Relaxed surfaces of SrBiSn2 (Cmcm)

Miller indices refer to the conventional cell with roughly a = 4.7 Å, b = 23.6 Å, c = 4.8 Å. A slab's termination, or an adsorbate's site, needn't be the most stable one. Unless it was free, the lattice is the bulk crystal's, which may come from another functional.

A (021) slab (6 Bi, 12 Sn and 6 Sr atoms), relaxed in r2SCAN+rVV10:
24
Lattice="4.7127 0 0 -2.3563 12.6001 0 0 0 26.7505" pbc="T T F"
Bi 2.355 11.082 7.562
Sn -0.008 5.424 8.328
Sr -0.002 8.783 8.431
Sr 2.358 0.349 9.245
Sn 0.008 2.796 9.175
Sn 2.35 6.733 9.838
Bi 2.356 10.34 10.463
Sn 2.366 3.956 10.695
Bi 0 0.58 11.878
Sn -0.003 7.077 11.949
Sr 0 10.469 12.958
Sn 0 4.481 13.092
Sn 2.356 8.119 13.659
Sr 2.357 2.131 13.793
Sn 2.359 5.523 14.802
Bi 2.357 12.02 14.873
Sn -0.01 8.644 16.055
Bi 0.001 2.26 16.287
Sn 0.006 5.867 16.913
Sr -0.001 12.251 17.506
Sn 2.349 9.804 17.576
Sr 2.359 3.818 18.319
Sn 2.364 7.176 18.422
Bi 0.001 1.518 19.189

A (041) slab (6 Bi, 12 Sn and 6 Sr atoms), relaxed in r2SCAN+rVV10 with the first 12 atoms held:
24
Lattice="4.7127 0 0 -2.3563 14.7737 0 0 0 25.9746" pbc="T T F"
Bi 2.356 11.885 10.984
Sn 2.356 7.947 11.168
Sn 0 4.142 11.253
Bi 0 0.204 11.438
Sr 2.356 2.183 12.733
Sn 2.356 5.66 12.897
Sn 0 9.114 13.078
Sr 0 12.591 13.241
Bi 2.356 14.57 14.537
Sn 2.356 10.632 14.722
Sn 0 6.827 14.806
Bi 0 2.889 14.991
Bi 2.356 11.878 7.974
Sn 0 2.13 8.955
Sn 2.356 4.022 9.041
Sr 0 14.155 8.993
Sr 0 9.845 9.396
Sn 0 6.513 9.65
Sn 2.356 8.261 16.325
Sr 2.356 4.928 16.578
Sn 0 10.751 16.934
Sr 2.356 0.619 16.982
Sn 2.356 12.644 17.019
Bi 0 2.896 18.001

A (131) slab (8 Bi, 16 Sn and 8 Sr atoms), relaxed in r2SCAN+rVV10 with the first 16 atoms held:
32
Lattice="6.484 0 0 -1.3461 12.7477 0 0 0 25.5542" pbc="T T F"
Sn -0.398 6.796 10.693
Sn 2.844 6.999 10.777
Bi 1.131 3.172 10.95
Sr 4.373 3.91 11.254
Sr 4.557 12.537 11.307
Bi 2.661 0.527 11.611
Sn -0.398 9.447 11.785
Sn 2.844 9.65 11.869
Sn 2.661 5.563 13.686
Sn -0.581 5.766 13.769
Bi 4.19 1.939 13.943
Sr 0.948 2.677 14.247
Sr 1.131 11.304 14.3
Bi 4.373 12.042 14.604
Sn 2.661 8.214 14.778
Sn -0.581 8.417 14.861
Bi 4.541 4.179 7.665
Sn 3.485 7.718 7.961
Sr 1.276 5.071 8.099
Sn -0.014 8.212 8.125
Sr 3.007 1.057 8.288
Bi 6.244 1.827 8.488
Sn 3.13 10.413 8.978
Sn 0.054 10.86 9.165
Sn 5.45 4.354 16.389
Sn 2.375 4.8 16.576
Bi 0.606 0.638 17.066
Sr 3.843 1.409 17.266
Sn 5.518 7.002 17.429
Sr 4.229 10.142 17.455
Sn 2.02 7.495 17.593
Bi 0.963 11.034 17.889

A (111) slab (8 Bi, 16 Sn and 8 Sr atoms), relaxed in r2SCAN+rVV10 with the first 12 atoms held:
32
Lattice="6.484 0 0 1.7126 11.8975 0 0 0 27.4859" pbc="T T F"
Sn 5.719 7.26 11.297
Sn 2.477 7.478 11.327
Bi 0.765 0.977 12.068
Sr 4.007 1.767 12.176
Sr 7.249 9.69 13.264
Bi 4.007 10.481 13.373
Sn 2.294 3.979 14.113
Sn 5.536 4.197 14.143
Sn 2.294 6.82 14.503
Sn 5.536 7.038 14.533
Bi 3.823 0.536 15.274
Sr 0.581 1.327 15.383
Sn 7.158 5.177 8.315
Bi 4.196 0.989 8.434
Sn 3.905 4.044 8.386
Sn 3.84 7.008 8.65
Sn 7.01 8.029 8.636
Sr 0.901 1.977 8.842
Sr 4.352 10.143 9.936
Bi 7.627 10.902 10.011
Sn 5.748 4.381 11.003
Sn 2.366 4.61 10.993
Bi 7.079 10.1 16.553
Sr 3.827 9.27 16.661
Sn 5.195 3.547 17.07
Sn 2.137 3.788 17.125
Sn 5.347 6.353 17.467
Sn 2.006 6.592 17.48
Sr 3.521 0.853 18.63
Bi 0.282 0.052 18.698
Sr 6.953 8.845 19.616
Bi 3.695 9.966 20.144
